Relaxed structures: Fm-3m Ni(100) on I4/mmm Sr2TiO4(001)

5 cells of Ni(100) on 2 of Sr2TiO4(001), with [031] along [1-10]; the film is strained by +0.1% and +0.1% in the plane and −0.1% along its normal. The learned potential PET-MAD placed the film on the substrate, for up to three pairs of terminations. DFT then relaxed up to 6 Å on each side of the interface, with the rest of the substrate held and the rest of the film rigid, and the same atoms of each slab alone.

The interface (Ni35O24Sr12Ti6), relaxed in r2SCAN+rVV10:
77
Lattice="3.8813 3.8813 0 -3.8813 3.8813 0 0 0 43.2" pbc="T T F"
O -0.007 3.88 6.954
O 3.875 3.88 6.954
Sr -1.936 1.946 7.12
Sr 1.946 1.946 7.12
Ti 0.002 0.004 8.894
O -0.003 1.942 8.906
O -1.944 3.883 8.908
Ti 0.002 3.885 8.894
O 1.937 3.882 8.908
O -0.003 5.823 8.906
Sr -1.939 1.944 10.752
Sr 1.942 1.944 10.752
O -0.005 3.882 10.907
O 3.876 3.882 10.907
O -1.941 1.941 13.22
O 1.941 1.941 13.22
Sr 0 0 13.379
Sr 0 3.881 13.379
Ti -1.941 1.941 15.21
O 0 1.941 15.21
Ti 1.941 1.941 15.21
O -1.941 3.881 15.21
O 1.941 3.881 15.21
O 0 5.822 15.21
Sr 0 0 17.04
Sr 0 3.881 17.04
O -1.941 1.941 17.199
O 1.941 1.941 17.199
O 3.807 3.847 19.519
O 0.049 3.894 19.52
Sr 1.941 1.954 19.673
Sr 1.921 5.791 19.672
O -1.956 3.87 21.389
O -0.014 1.928 21.456
Ti -3.877 3.881 21.506
Ti -0.031 3.857 21.507
O -0.014 5.809 21.543
O 1.925 3.868 21.594
Sr -1.932 5.813 23.296
Sr 1.899 5.801 23.292
O -0.215 3.78 23.488
O -3.71 3.949 23.486
Ni -0.571 3.521 25.464
Ni -3.409 4.171 25.46
Ni 1.55 2.666 26.003
Ni 2.212 5.001 25.999
Ni -0.057 5.783 25.977
Ni -0.061 1.894 27.509
Ni -2.368 2.734 27.5
Ni -1.633 4.934 27.498
Ni 3.088 3.47 27.58
Ni 0.673 4.2 27.581
Ni 1.49 2.66 29.269
Ni -0.846 3.437 29.288
Ni -3.16 4.229 29.287
Ni 2.267 5.006 29.27
Ni -0.063 5.774 29.265
Ni -0.063 1.892 31.002
Ni -2.391 2.669 31.002
Ni 3.042 3.445 31.002
Ni 0.714 4.221 31.002
Ni -1.615 4.997 31.002
Ni 1.49 2.669 32.735
Ni -0.839 3.445 32.735
Ni -3.168 4.221 32.735
Ni 2.266 4.997 32.735
Ni -0.063 5.774 32.735
Ni -0.063 1.892 34.468
Ni -2.391 2.669 34.468
Ni 3.042 3.445 34.468
Ni 0.714 4.221 34.468
Ni -1.615 4.997 34.468
Ni 1.49 2.669 36.201
Ni -0.839 3.445 36.201
Ni -3.168 4.221 36.201
Ni 2.266 4.997 36.201
Ni -0.063 5.774 36.201

The strained slab of Fm-3m Ni(100) alone (Ni35), relaxed in r2SCAN+rVV10:
35
Lattice="3.8813 3.8813 0 -3.8813 3.8813 0 0 0 24" pbc="T T F"
Ni 1.473 2.66 6.846
Ni -0.856 3.436 6.846
Ni -3.184 4.212 6.846
Ni 2.249 4.989 6.846
Ni -0.079 5.765 6.846
Ni -0.079 1.883 8.516
Ni -2.408 2.66 8.516
Ni 3.026 3.436 8.516
Ni 0.697 4.212 8.516
Ni -1.632 4.989 8.516
Ni 1.473 2.66 10.265
Ni -0.856 3.436 10.265
Ni -3.184 4.212 10.265
Ni 2.249 4.989 10.265
Ni -0.079 5.765 10.265
Ni -0.079 1.884 12
Ni -2.408 2.66 12
Ni 3.026 3.436 12
Ni 0.697 4.212 12
Ni -1.632 4.989 12
Ni 1.473 2.66 13.733
Ni -0.856 3.436 13.733
Ni -3.184 4.212 13.733
Ni 2.249 4.989 13.733
Ni -0.079 5.765 13.733
Ni -0.079 1.884 15.466
Ni -2.408 2.66 15.466
Ni 3.026 3.436 15.466
Ni 0.697 4.212 15.466
Ni -1.632 4.989 15.466
Ni 1.473 2.66 17.199
Ni -0.856 3.436 17.199
Ni -3.184 4.212 17.199
Ni 2.249 4.989 17.199
Ni -0.079 5.765 17.199
